Relaxed crystal structures

SmNi3Al4O12 (Im-3), relaxed in r2SCAN:
{"group": "Im-3", "cell": {"a": 7.119}, "sites": [["Sm", "2a", 0, 0, 0], ["Ni", "6b", 0, 0.5, 0.5], ["Al", "8c", 0.25, 0.25, 0.25], ["O", "24g", 0, 0.1781, 0.3075]]}

KNiO2 (C2/m), relaxed in r2SCAN:
{"group": "C2/m", "cell": {"a": 5.569, "b": 2.885, "c": 6.175, "beta": 109.6}, "sites": [["Ni", "2a", 0, 0, 0], ["K", "2d", 0, 0.5, 0.5], ["O", "4i", 0.299, 0, 0.8308]]}

RbNiO2 (P-1), relaxed in r2SCAN:
{"group": "P-1", "cell": {"a": 6.439, "b": 7.6, "c": 8.303, "alpha": 77.69, "beta": 88.85, "gamma": 78.24}, "sites": [["Rb", "2i", 0.0206, 0.4594, 0.2635], ["Rb", "2i", 0.1687, 0.1089, 0.6155], ["Rb", "2i", 0.1856, 0.1248, 0.0313], ["Ni", "2i", 0.3988, 0.6661, 0.0516], ["Ni", "2i", 0.4003, 0.6672, 0.3851], ["Ni", "2i", 0.4111, 0.6679, 0.7181], ["O", "2i", 0.2143, 0.7619, 0.2024], ["O", "2i", 0.2263, 0.7683, 0.8659], ["O", "2i", 0.2271, 0.7618, 0.5383], ["O", "2i", 0.3952, 0.3919, 0.1028], ["O", "2i", 0.3942, 0.392, 0.4433], ["O", "2i", 0.4033, 0.3901, 0.7741]]}

K2NaNi3O6 (P-1), relaxed in r2SCAN:
{"group": "P-1", "cell": {"a": 5.86, "b": 7.216, "c": 8.251, "alpha": 76.85, "beta": 88.66, "gamma": 81.27}, "sites": [["Na", "2i", 0.0292, 0.4511, 0.2682], ["K", "2i", 0.1627, 0.1059, 0.6242], ["K", "2i", 0.1788, 0.1285, 0.0182], ["Ni", "2i", 0.396, 0.6669, 0.0503], ["Ni", "2i", 0.3962, 0.6682, 0.3853], ["Ni", "2i", 0.4083, 0.6697, 0.7173], ["O", "2i", 0.1914, 0.7493, 0.2037], ["O", "2i", 0.2073, 0.7623, 0.8655], ["O", "2i", 0.2041, 0.7522, 0.5421], ["O", "2i", 0.3785, 0.3836, 0.1081], ["O", "2i", 0.3789, 0.3829, 0.4436], ["O", "2i", 0.3857, 0.3804, 0.7759]]}

Na2NiScO4 (P-1), relaxed in r2SCAN:
{"group": "P-1", "cell": {"a": 3.112, "b": 5.154, "c": 5.618, "alpha": 107.64, "beta": 89.15, "gamma": 88.35}, "sites": [["Ni", "1a", 0, 0, 0], ["Sc", "1e", 0.5, 0.5, 0], ["Na", "1f", 0.5, 0, 0.5], ["Na", "1g", 0, 0.5, 0.5], ["O", "2i", 0.5439, 0.2278, 0.2066], ["O", "2i", 0.9924, 0.7511, 0.1993]]}

KNiO2 (C2/m), relaxed in r2SCAN:
{"group": "C2/m", "cell": {"a": 11.569, "b": 4.431, "c": 5.367, "beta": 91.13}, "sites": [["K", "4i", 0.1969, 0, 0.2463], ["Ni", "4i", 0.4981, 0, 0.25], ["O", "4i", 0.3955, 0, 0.9995], ["O", "4i", 0.3959, 0, 0.507]]}

KNiO2 (C2/m), relaxed in r2SCANh:
{"group": "C2/m", "cell": {"a": 11.649, "b": 4.377, "c": 5.357, "beta": 91.35}, "sites": [["K", "4i", 0.1994, 0, 0.2459], ["Ni", "4i", 0.4982, 0, 0.2499], ["O", "4i", 0.3962, 0, 1.0005], ["O", "4i", 0.3966, 0, 0.5078]]}
